Relaxed structures: NbW2MoB4

In NbW2MoB4, every W atom was replaced by Ti, V or Ta. Each began in the structure of NbW2MoB4, and the atoms and the lattice relaxed within its symmetry.

NbW2MoB4 (Amm2), relaxed in LDA (GPAW):
{"group": "Amm2", "cell": {"a": 6.132, "b": 3.155, "c": 8.46}, "sites": [["B", "2a", 0, 0, 0.707], ["B", "2b", 0.5, 0, 0.7071], ["B", "4c", 0.2518, 0, 0.5877], ["Mo", "2b", 0.5, 0, 0.0012], ["Nb", "2a", 0, 0, 0], ["W", "4c", 0.2536, 0, 0.2908]]}

NbW2MoB4 (Amm2), relaxed in MS-PBEl (VASP):
{"group": "Amm2", "cell": {"a": 6.194, "b": 3.192, "c": 8.538}, "sites": [["B", "2a", 0, 0, 0.7072], ["B", "2b", 0.5, 0, 0.707], ["B", "4c", 0.2516, 0, 0.5875], ["Mo", "2b", 0.5, 0, 0.0009], ["Nb", "2a", 0, 0, 0.0001], ["W", "4c", 0.254, 0, 0.2911]]}

NbW2MoB4 (Amm2), relaxed in r2SCAN+D3(BJ) (our DFT code):
{"group": "Amm2", "cell": {"a": 6.18, "b": 3.177, "c": 8.514}, "sites": [["B", "2a", 0, 0, 0.7075], ["B", "2b", 0.5, 0, 0.7073], ["B", "4c", 0.2519, 0, 0.5876], ["Mo", "2b", 0.5, 0, 0.0011], ["Nb", "2a", 0, 0, 0.0002], ["W", "4c", 0.2537, 0, 0.2906]]}

NbW2MoB4 (Amm2), relaxed in HSE06 (our DFT code):
{"group": "Amm2", "cell": {"a": 6.193, "b": 3.179, "c": 8.495}, "sites": [["B", "2a", 0, 0, 0.708], ["B", "2b", 0.5, 0, 0.707], ["B", "4c", 0.2517, 0, 0.587], ["Mo", "2b", 0.5, 0, 0.0012], ["Nb", "2a", 0, 0, 0.0006], ["W", "4c", 0.2541, 0, 0.2908]]}

NbTi2MoB4 (Amm2), relaxed in PBEsol (our DFT code):
{"group": "Amm2", "cell": {"a": 6.153, "b": 3.195, "c": 8.49}, "sites": [["B", "2a", 0, 0, 0.7054], ["B", "2b", 0.5, 0, 0.7053], ["B", "4c", 0.2525, 0, 0.588], ["Mo", "2b", 0.5, 0, 0.0018], ["Nb", "2a", 0, 0, 0.9989], ["Ti", "4c", 0.2519, 0, 0.2925]]}

NbTi2MoB4 (Amm2), relaxed in r2SCAN+D3(BJ) (our DFT code):
{"group": "Amm2", "cell": {"a": 6.153, "b": 3.199, "c": 8.504}, "sites": [["B", "2a", 0, 0, 0.7054], ["B", "2b", 0.5, 0, 0.7048], ["B", "4c", 0.2525, 0, 0.5882], ["Mo", "2b", 0.5, 0, 0.0017], ["Nb", "2a", 0, 0, 0.9989], ["Ti", "4c", 0.2519, 0, 0.2925]]}

NbTi2MoB4 (Amm2), relaxed in HSE06 (our DFT code):
{"group": "Amm2", "cell": {"a": 6.16, "b": 3.195, "c": 8.505}, "sites": [["B", "2a", 0, 0, 0.7058], ["B", "2b", 0.5, 0, 0.705], ["B", "4c", 0.2526, 0, 0.5879], ["Mo", "2b", 0.5, 0, 0.0018], ["Nb", "2a", 0, 0, 0.999], ["Ti", "4c", 0.2519, 0, 0.2925]]}

NbV2MoB4 (Amm2), relaxed in PBEsol (our DFT code):
{"group": "Amm2", "cell": {"a": 6.068, "b": 3.122, "c": 8.282}, "sites": [["B", "2a", 0, 0, 0.7089], ["B", "2b", 0.5, 0, 0.7115], ["B", "4c", 0.2527, 0, 0.5893], ["Mo", "2b", 0.5, 0, 0.9983], ["Nb", "2a", 0, 0, 0.9959], ["V", "4c", 0.2526, 0, 0.2896]]}

NbV2MoB4 (Amm2), relaxed in r2SCAN+D3(BJ) (our DFT code):
{"group": "Amm2", "cell": {"a": 6.067, "b": 3.125, "c": 8.283}, "sites": [["B", "2a", 0, 0, 0.709], ["B", "2b", 0.5, 0, 0.7113], ["B", "4c", 0.2527, 0, 0.5895], ["Mo", "2b", 0.5, 0, 0.998], ["Nb", "2a", 0, 0, 0.9956], ["V", "4c", 0.2526, 0, 0.2897]]}

NbV2MoB4 (Amm2), relaxed in HSE06 (our DFT code):
{"group": "Amm2", "cell": {"a": 6.073, "b": 3.12, "c": 8.27}, "sites": [["B", "2a", 0, 0, 0.7096], ["B", "2b", 0.5, 0, 0.7119], ["B", "4c", 0.2527, 0, 0.5895], ["Mo", "2b", 0.5, 0, 0.9976], ["Nb", "2a", 0, 0, 0.9953], ["V", "4c", 0.2529, 0, 0.2894]]}

NbTa2MoB4 (Amm2), relaxed in LDA (GPAW):
{"group": "Amm2", "cell": {"a": 6.21, "b": 3.218, "c": 8.534}, "sites": [["B", "2a", 0, 0, 0.7059], ["B", "2b", 0.5, 0, 0.7048], ["B", "4c", 0.2517, 0, 0.5866], ["Mo", "2b", 0.5, 0, 0.0019], ["Nb", "2a", 0, 0, 0.0009], ["Ta", "4c", 0.2526, 0, 0.2928]]}

NbTa2MoB4 (Amm2), relaxed in MS-PBEl (VASP):
{"group": "Amm2", "cell": {"a": 6.276, "b": 3.258, "c": 8.609}, "sites": [["B", "2a", 0, 0, 0.7068], ["B", "2b", 0.5, 0, 0.7053], ["B", "4c", 0.2517, 0, 0.5862], ["Mo", "2b", 0.5, 0, 0.0012], ["Nb", "2a", 0, 0, 0.0009], ["Ta", "4c", 0.2528, 0, 0.2929]]}

NbTa2MoB4 (Amm2), relaxed in r2SCAN+D3(BJ) (our DFT code):
{"group": "Amm2", "cell": {"a": 6.261, "b": 3.241, "c": 8.593}, "sites": [["B", "2a", 0, 0, 0.7068], ["B", "2b", 0.5, 0, 0.7053], ["B", "4c", 0.2518, 0, 0.5861], ["Mo", "2b", 0.5, 0, 0.0015], ["Nb", "2a", 0, 0, 0.0009], ["Ta", "4c", 0.2527, 0, 0.2928]]}

NbTa2MoB4 (Amm2), relaxed in HSE06 (our DFT code):
{"group": "Amm2", "cell": {"a": 6.272, "b": 3.247, "c": 8.59}, "sites": [["B", "2a", 0, 0, 0.7068], ["B", "2b", 0.5, 0, 0.7049], ["B", "4c", 0.2517, 0, 0.5859], ["Mo", "2b", 0.5, 0, 0.0019], ["Nb", "2a", 0, 0, 0.0014], ["Ta", "4c", 0.253, 0, 0.2928]]}

NbTi2MoB4 (Amm2), held on the lattice of NbW2MoB4, relaxed in r2SCAN (our DFT code):
{"group": "Amm2", "cell": {"a": 6.202, "b": 3.19, "c": 8.546}, "sites": [["B", "2a", 0, 0, 0.7054], ["B", "2b", 0.5, 0, 0.7044], ["B", "4c", 0.2525, 0, 0.5883], ["Mo", "2b", 0.5, 0, 0.0019], ["Nb", "2a", 0, 0, 0.999], ["Ti", "4c", 0.2519, 0, 0.2926]]}

NbTi2MoB4 (Amm2), held on the lattice of NbW2MoB4, relaxed in PBEsol (our DFT code):
{"group": "Amm2", "cell": {"a": 6.179, "b": 3.176, "c": 8.514}, "sites": [["B", "2a", 0, 0, 0.7054], ["B", "2b", 0.5, 0, 0.705], ["B", "4c", 0.2525, 0, 0.5881], ["Mo", "2b", 0.5, 0, 0.0018], ["Nb", "2a", 0, 0, 0.9988], ["Ti", "4c", 0.2519, 0, 0.2926]]}

NbTi2MoB4 (Amm2), held on the lattice of NbW2MoB4, relaxed in r2SCAN+D3(BJ) (our DFT code):
{"group": "Amm2", "cell": {"a": 6.18, "b": 3.177, "c": 8.514}, "sites": [["B", "2a", 0, 0, 0.7055], ["B", "2b", 0.5, 0, 0.7046], ["B", "4c", 0.2525, 0, 0.5882], ["Mo", "2b", 0.5, 0, 0.0017], ["Nb", "2a", 0, 0, 0.9988], ["Ti", "4c", 0.2519, 0, 0.2927]]}

NbTi2MoB4 (Amm2), held on the lattice of NbW2MoB4, relaxed in HSE06 (our DFT code):
{"group": "Amm2", "cell": {"a": 6.193, "b": 3.179, "c": 8.496}, "sites": [["B", "2a", 0, 0, 0.706], ["B", "2b", 0.5, 0, 0.705], ["B", "4c", 0.2527, 0, 0.5877], ["Mo", "2b", 0.5, 0, 0.0017], ["Nb", "2a", 0, 0, 0.999], ["Ti", "4c", 0.252, 0, 0.2926]]}
